Relaxed structures from a DFT study of SiClF3 adsorbed on Si-terminated IrSi(011) (axes b < a < c)

They can include metastable forms and reference structures, such as a clean host or a free molecule. Learned potentials proposed many of the starting structures, and made any amorphous part.

A slab (ClF3Ir48Si49), relaxed in rev-vdW-DF2 with the first 48 atoms held:
101
Lattice="13.176 0 0 -5.5698 11.9409 0 0 0 25" pbc="T T F"
Si 6.923 2.416 6
Si -0.296 2.818 6
Si 2.237 5.401 6
Si 8.194 5.803 6
Si -2.449 8.386 6
Si 3.507 8.788 6
Si 6.04 11.371 6
Si -1.179 11.774 6
Ir 0.398 0.6 6.788
Ir 4.62 2.107 6.788
Ir 8.888 3.585 6.788
Ir -0.066 5.092 6.788
Ir 4.201 6.571 6.788
Ir 8.423 8.078 6.788
Ir -0.485 9.556 6.788
Ir 3.737 11.063 6.788
Ir 6.696 0.194 7.05
Ir 10.963 1.672 7.05
Ir 2.009 3.179 7.05
Ir 6.277 4.657 7.05
Ir -2.677 6.164 7.05
Ir 1.59 7.643 7.05
Ir 5.812 9.15 7.05
Ir -3.096 10.628 7.05
Si 2.703 0.961 7.837
Si 8.66 1.364 7.837
Si 11.193 3.947 7.837
Si 3.973 4.349 7.837
Si 6.506 6.932 7.837
Si -0.713 7.334 7.837
Si 1.82 9.917 7.837
Si 7.777 10.319 7.837
Si 12.434 0.724 8.916
Si 5.215 1.126 8.916
Si 7.747 3.709 8.916
Si 0.528 4.111 8.916
Si 3.061 6.694 8.916
Si 9.018 7.096 8.916
Si -1.625 9.68 8.916
Si 4.331 10.082 8.916
Ir 10.131 0.415 9.704
Ir 1.222 1.894 9.704
Ir 5.444 3.401 9.704
Ir 9.712 4.879 9.704
Ir 0.758 6.386 9.704
Ir 5.025 7.864 9.704
Ir -3.929 9.371 9.704
Ir 0.339 10.849 9.704
Ir 7.525 1.504 9.912
Ir -1.375 2.979 9.912
Ir 2.839 4.491 9.912
Ir 7.114 5.964 9.912
Ir -1.847 7.476 9.912
Ir 2.428 8.948 9.912
Ir 6.642 10.461 9.912
Ir -2.259 11.934 9.913
Si 3.516 2.275 10.749
Si -1.171 5.26 10.749
Si 4.821 5.64 10.749
Si 2.631 11.23 10.748
Si 9.505 2.654 10.75
Si 7.319 8.245 10.751
Si 0.135 8.625 10.751
Si -4.552 11.61 10.751
Si 0.126 2.166 11.883
Si 6.157 2.523 11.883
Si 8.616 5.155 11.884
Si 1.471 5.511 11.883
Si 3.93 8.138 11.883
Si -3.216 8.494 11.884
Si -0.757 11.123 11.884
Si 5.276 11.477 11.882
Ir 6.866 0.312 12.599
Ir 10.998 1.876 12.598
Ir 2.179 3.296 12.597
Ir 6.31 4.862 12.598
Ir -2.505 6.283 12.599
Ir 1.625 7.847 12.601
Ir 5.983 9.266 12.6
Ir -3.061 10.832 12.6
Ir 4.218 1.371 12.816
Ir 8.394 2.911 12.82
Ir -0.467 4.357 12.814
Ir 3.706 5.895 12.816
Ir 8.021 7.342 12.818
Ir -0.981 8.88 12.816
Ir 3.334 10.327 12.813
Ir 7.509 11.864 12.817
Si 9.119 0.667 13.408
Si 1.882 1.084 13.419
Si 4.428 3.656 13.415
Si 10.377 4.069 13.41
Si -0.255 6.641 13.419
Si 5.685 7.054 13.421
Si 8.235 9.626 13.42
Si 0.998 10.04 13.421
Cl 7.143 3.264 16.326
F 9.178 1.126 16.579
F 10.078 3.528 16.616
Si 8.885 2.598 17.078
F 8.848 2.587 18.655

A slab (ClF3Ir48Si49), relaxed in rev-vdW-DF2 with the first 48 atoms held:
101
Lattice="13.176 0 0 -5.5698 11.9409 0 0 0 25" pbc="T T F"
Si 6.923 2.416 6
Si -0.296 2.818 6
Si 2.237 5.401 6
Si 8.194 5.803 6
Si -2.449 8.386 6
Si 3.507 8.788 6
Si 6.04 11.371 6
Si -1.179 11.774 6
Ir 0.398 0.6 6.788
Ir 4.62 2.107 6.788
Ir 8.888 3.585 6.788
Ir -0.066 5.092 6.788
Ir 4.201 6.571 6.788
Ir 8.423 8.078 6.788
Ir -0.485 9.556 6.788
Ir 3.737 11.063 6.788
Ir 6.696 0.194 7.05
Ir 10.963 1.672 7.05
Ir 2.009 3.179 7.05
Ir 6.277 4.657 7.05
Ir -2.677 6.164 7.05
Ir 1.59 7.643 7.05
Ir 5.812 9.15 7.05
Ir -3.096 10.628 7.05
Si 2.703 0.961 7.837
Si 8.66 1.364 7.837
Si 11.193 3.947 7.837
Si 3.973 4.349 7.837
Si 6.506 6.932 7.837
Si -0.713 7.334 7.837
Si 1.82 9.917 7.837
Si 7.777 10.319 7.837
Si 12.434 0.724 8.916
Si 5.215 1.126 8.916
Si 7.747 3.709 8.916
Si 0.528 4.111 8.916
Si 3.061 6.694 8.916
Si 9.018 7.096 8.916
Si -1.625 9.68 8.916
Si 4.331 10.082 8.916
Ir 10.131 0.415 9.704
Ir 1.222 1.894 9.704
Ir 5.444 3.401 9.704
Ir 9.712 4.879 9.704
Ir 0.758 6.386 9.704
Ir 5.025 7.864 9.704
Ir -3.929 9.371 9.704
Ir 0.339 10.849 9.704
Ir 7.526 1.505 9.913
Ir -1.375 2.979 9.913
Ir 2.839 4.49 9.912
Ir 7.114 5.964 9.913
Ir -1.848 7.475 9.912
Ir 2.428 8.95 9.911
Ir 6.642 10.461 9.912
Ir -2.259 11.934 9.912
Si 3.515 2.275 10.75
Si -1.171 5.26 10.75
Si 7.319 8.245 10.749
Si 0.133 8.626 10.746
Si -4.552 11.61 10.75
Si 9.507 2.654 10.751
Si 4.82 5.64 10.751
Si 2.632 11.23 10.751
Si 0.127 2.168 11.884
Si 6.157 2.523 11.883
Si 8.615 5.152 11.884
Si 1.471 5.507 11.883
Si 3.93 8.139 11.883
Si -3.217 8.494 11.883
Si -0.757 11.125 11.883
Si 5.273 11.48 11.884
Ir 6.867 0.311 12.601
Ir 10.998 1.876 12.601
Ir 2.18 3.296 12.601
Ir 6.311 4.861 12.603
Ir -2.507 6.281 12.598
Ir 1.624 7.846 12.592
Ir 5.984 9.268 12.597
Ir -3.062 10.832 12.599
Ir 4.217 1.371 12.815
Ir 8.392 2.909 12.816
Ir -0.469 4.357 12.816
Ir 3.706 5.896 12.818
Ir 8.021 7.343 12.816
Ir -0.981 8.88 12.813
Ir 3.334 10.326 12.817
Ir 7.509 11.865 12.816
Si 9.118 0.67 13.421
Si 1.882 1.083 13.42
Si 4.433 3.653 13.417
Si 10.371 4.069 13.42
Si -0.257 6.642 13.412
Si 5.688 7.055 13.415
Si 8.234 9.627 13.419
Si 0.998 10.038 13.415
F 3.934 8.222 16.118
Cl 2.241 5.786 16.265
F 1.425 8.633 16.491
Si 2.636 7.678 16.834
F 2.876 7.735 18.394

A slab (ClF3Ir48Si49), relaxed in rev-vdW-DF2 with the first 48 atoms held:
101
Lattice="13.176 0 0 -5.5698 11.9409 0 0 0 25" pbc="T T F"
Si 6.923 2.416 6
Si -0.296 2.818 6
Si 2.237 5.401 6
Si 8.194 5.803 6
Si -2.449 8.386 6
Si 3.507 8.788 6
Si 6.04 11.371 6
Si -1.179 11.774 6
Ir 0.398 0.6 6.788
Ir 4.62 2.107 6.788
Ir 8.888 3.585 6.788
Ir -0.066 5.092 6.788
Ir 4.201 6.571 6.788
Ir 8.423 8.078 6.788
Ir -0.485 9.556 6.788
Ir 3.737 11.063 6.788
Ir 6.696 0.194 7.05
Ir 10.963 1.672 7.05
Ir 2.009 3.179 7.05
Ir 6.277 4.657 7.05
Ir -2.677 6.164 7.05
Ir 1.59 7.643 7.05
Ir 5.812 9.15 7.05
Ir -3.096 10.628 7.05
Si 2.703 0.961 7.837
Si 8.66 1.364 7.837
Si 11.193 3.947 7.837
Si 3.973 4.349 7.837
Si 6.506 6.932 7.837
Si -0.713 7.334 7.837
Si 1.82 9.917 7.837
Si 7.777 10.319 7.837
Si 12.434 0.724 8.916
Si 5.215 1.126 8.916
Si 7.747 3.709 8.916
Si 0.528 4.111 8.916
Si 3.061 6.694 8.916
Si 9.018 7.096 8.916
Si -1.625 9.68 8.916
Si 4.331 10.082 8.916
Ir 10.131 0.415 9.704
Ir 1.222 1.894 9.704
Ir 5.444 3.401 9.704
Ir 9.712 4.879 9.704
Ir 0.758 6.386 9.704
Ir 5.025 7.864 9.704
Ir -3.929 9.371 9.704
Ir 0.339 10.849 9.704
Ir 7.526 1.505 9.912
Ir -1.376 2.978 9.912
Ir 2.839 4.491 9.911
Ir 7.114 5.964 9.913
Ir -1.847 7.476 9.912
Ir 2.428 8.949 9.911
Ir 6.642 10.461 9.912
Ir -2.259 11.933 9.912
Si 3.516 2.274 10.746
Si -1.173 5.26 10.748
Si 4.82 5.64 10.75
Si 0.134 8.626 10.749
Si 2.632 11.23 10.75
Si -4.553 11.61 10.749
Si 9.506 2.655 10.75
Si 7.318 8.245 10.75
Si 0.124 2.166 11.883
Si 6.156 2.522 11.883
Si 8.614 5.152 11.884
Si 1.469 5.508 11.883
Si 3.929 8.137 11.884
Si -3.218 8.492 11.884
Si -0.758 11.122 11.883
Si 5.272 11.478 11.884
Ir 6.865 0.31 12.599
Ir 10.996 1.875 12.599
Ir 2.177 3.295 12.594
Ir 6.309 4.86 12.6
Ir -2.509 6.28 12.6
Ir 1.624 7.847 12.596
Ir 5.981 9.266 12.6
Ir -3.063 10.83 12.599
Ir 4.216 1.371 12.813
Ir 8.39 2.908 12.816
Ir -0.471 4.356 12.812
Ir 3.703 5.893 12.816
Ir 8.019 7.341 12.815
Ir -0.982 8.879 12.816
Ir 3.333 10.326 12.815
Ir 7.507 11.864 12.815
Si 9.117 0.669 13.419
Si 1.881 1.082 13.416
Si 4.429 3.654 13.414
Si 10.37 4.067 13.42
Si -0.258 6.641 13.412
Si 5.683 7.052 13.42
Si 8.233 9.625 13.419
Si 0.998 10.038 13.419
F 0.464 3.093 16.149
F 1.397 5.496 16.093
F 2.982 3.509 16.48
Si 1.534 4.075 16.768
Cl 1.248 4.235 18.755

A slab (ClF3Ir48Si49), relaxed in rev-vdW-DF2 with the first 48 atoms held:
101
Lattice="13.176 0 0 -5.5698 11.9409 0 0 0 25" pbc="T T F"
Si 6.923 2.416 6
Si -0.296 2.818 6
Si 2.237 5.401 6
Si 8.194 5.803 6
Si -2.449 8.386 6
Si 3.507 8.788 6
Si 6.04 11.371 6
Si -1.179 11.774 6
Ir 0.398 0.6 6.788
Ir 4.62 2.107 6.788
Ir 8.888 3.585 6.788
Ir -0.066 5.092 6.788
Ir 4.201 6.571 6.788
Ir 8.423 8.078 6.788
Ir -0.485 9.556 6.788
Ir 3.737 11.063 6.788
Ir 6.696 0.194 7.05
Ir 10.963 1.672 7.05
Ir 2.009 3.179 7.05
Ir 6.277 4.657 7.05
Ir -2.677 6.164 7.05
Ir 1.59 7.643 7.05
Ir 5.812 9.15 7.05
Ir -3.096 10.628 7.05
Si 2.703 0.961 7.837
Si 8.66 1.364 7.837
Si 11.193 3.947 7.837
Si 3.973 4.349 7.837
Si 6.506 6.932 7.837
Si -0.713 7.334 7.837
Si 1.82 9.917 7.837
Si 7.777 10.319 7.837
Si 12.434 0.724 8.916
Si 5.215 1.126 8.916
Si 7.747 3.709 8.916
Si 0.528 4.111 8.916
Si 3.061 6.694 8.916
Si 9.018 7.096 8.916
Si -1.625 9.68 8.916
Si 4.331 10.082 8.916
Ir 10.131 0.415 9.704
Ir 1.222 1.894 9.704
Ir 5.444 3.401 9.704
Ir 9.712 4.879 9.704
Ir 0.758 6.386 9.704
Ir 5.025 7.864 9.704
Ir -3.929 9.371 9.704
Ir 0.339 10.849 9.704
Ir 7.525 1.504 9.912
Ir -1.375 2.979 9.913
Ir 2.838 4.49 9.912
Ir 7.115 5.964 9.91
Ir -1.847 7.476 9.911
Ir 2.428 8.949 9.912
Ir 6.642 10.461 9.913
Ir -2.258 11.934 9.913
Si 3.515 2.275 10.749
Si -1.171 5.26 10.749
Si 4.819 5.641 10.746
Si 0.134 8.625 10.75
Si 2.632 11.23 10.749
Si 9.506 2.654 10.751
Si 7.318 8.245 10.751
Si -4.552 11.61 10.751
Si 0.125 2.166 11.884
Si 6.157 2.521 11.883
Si 8.616 5.153 11.883
Si 1.469 5.508 11.883
Si 3.929 8.139 11.883
Si -3.217 8.494 11.884
Si -0.757 11.123 11.884
Si 5.274 11.478 11.883
Ir 6.866 0.31 12.601
Ir 10.997 1.875 12.602
Ir 2.179 3.295 12.598
Ir 6.311 4.86 12.592
Ir -2.505 6.282 12.596
Ir 1.624 7.845 12.599
Ir 5.983 9.266 12.601
Ir -3.062 10.831 12.601
Ir 4.218 1.371 12.816
Ir 8.393 2.91 12.817
Ir -0.468 4.357 12.816
Ir 3.705 5.894 12.813
Ir 8.021 7.34 12.816
Ir -0.981 8.879 12.815
Ir 3.334 10.326 12.815
Ir 7.509 11.864 12.816
Si 9.12 0.667 13.417
Si 1.882 1.083 13.419
Si 4.43 3.656 13.413
Si 10.375 4.069 13.414
Si -0.255 6.641 13.419
Si 5.684 7.052 13.416
Si 8.235 9.625 13.42
Si 0.998 10.038 13.42
F 8.684 5.21 16.122
Cl 6.956 2.799 16.267
F 6.18 5.657 16.491
Si 7.377 4.685 16.837
F 7.616 4.739 18.397

A slab (ClF3Ir48Si49), relaxed in rev-vdW-DF2 with the first 48 atoms held:
101
Lattice="13.176 0 0 -5.5698 11.9409 0 0 0 25" pbc="T T F"
Si 6.923 2.416 6
Si -0.296 2.818 6
Si 2.237 5.401 6
Si 8.194 5.803 6
Si -2.449 8.386 6
Si 3.507 8.788 6
Si 6.04 11.371 6
Si -1.179 11.774 6
Ir 0.398 0.6 6.788
Ir 4.62 2.107 6.788
Ir 8.888 3.585 6.788
Ir -0.066 5.092 6.788
Ir 4.201 6.571 6.788
Ir 8.423 8.078 6.788
Ir -0.485 9.556 6.788
Ir 3.737 11.063 6.788
Ir 6.696 0.194 7.05
Ir 10.963 1.672 7.05
Ir 2.009 3.179 7.05
Ir 6.277 4.657 7.05
Ir -2.677 6.164 7.05
Ir 1.59 7.643 7.05
Ir 5.812 9.15 7.05
Ir -3.096 10.628 7.05
Si 2.703 0.961 7.837
Si 8.66 1.364 7.837
Si 11.193 3.947 7.837
Si 3.973 4.349 7.837
Si 6.506 6.932 7.837
Si -0.713 7.334 7.837
Si 1.82 9.917 7.837
Si 7.777 10.319 7.837
Si 12.434 0.724 8.916
Si 5.215 1.126 8.916
Si 7.747 3.709 8.916
Si 0.528 4.111 8.916
Si 3.061 6.694 8.916
Si 9.018 7.096 8.916
Si -1.625 9.68 8.916
Si 4.331 10.082 8.916
Ir 10.131 0.415 9.704
Ir 1.222 1.894 9.704
Ir 5.444 3.401 9.704
Ir 9.712 4.879 9.704
Ir 0.758 6.386 9.704
Ir 5.025 7.864 9.704
Ir -3.929 9.371 9.704
Ir 0.339 10.849 9.704
Ir 7.525 1.505 9.913
Ir -1.375 2.978 9.912
Ir 2.839 4.491 9.912
Ir 7.114 5.963 9.912
Ir -1.847 7.476 9.911
Ir 2.428 8.949 9.913
Ir 6.642 10.461 9.913
Ir -2.258 11.934 9.911
Si 3.515 2.275 10.75
Si 9.507 2.655 10.75
Si -1.17 5.259 10.746
Si 4.82 5.64 10.75
Si 7.317 8.245 10.749
Si -4.553 11.611 10.749
Si 0.134 8.625 10.751
Si 2.631 11.23 10.75
Si 0.126 2.167 11.883
Si 6.155 2.523 11.884
Si 8.613 5.152 11.883
Si 1.47 5.508 11.883
Si 3.928 8.138 11.884
Si -3.217 8.493 11.883
Si -0.757 11.123 11.883
Si 5.272 11.478 11.884
Ir 6.865 0.311 12.6
Ir 10.997 1.875 12.599
Ir 2.178 3.296 12.598
Ir 6.31 4.861 12.598
Ir -2.509 6.28 12.594
Ir 1.624 7.846 12.601
Ir 5.981 9.266 12.601
Ir -3.062 10.833 12.596
Ir 4.217 1.371 12.815
Ir 8.391 2.909 12.815
Ir -0.47 4.357 12.813
Ir 3.704 5.894 12.816
Ir 8.019 7.342 12.814
Ir -0.983 8.879 12.816
Ir 3.333 10.327 12.816
Ir 7.508 11.865 12.816
Si 9.117 0.67 13.419
Si 1.881 1.083 13.419
Si 4.43 3.655 13.419
Si 10.37 4.068 13.416
Si -0.257 6.639 13.415
Si 5.683 7.053 13.42
Si 8.232 9.628 13.412
Si 0.997 10.038 13.42
F 8.837 6.174 16.113
F -3.231 8.502 16.083
F -1.801 6.401 16.471
Si -3.205 7.07 16.75
Cl 9.677 7.237 18.735
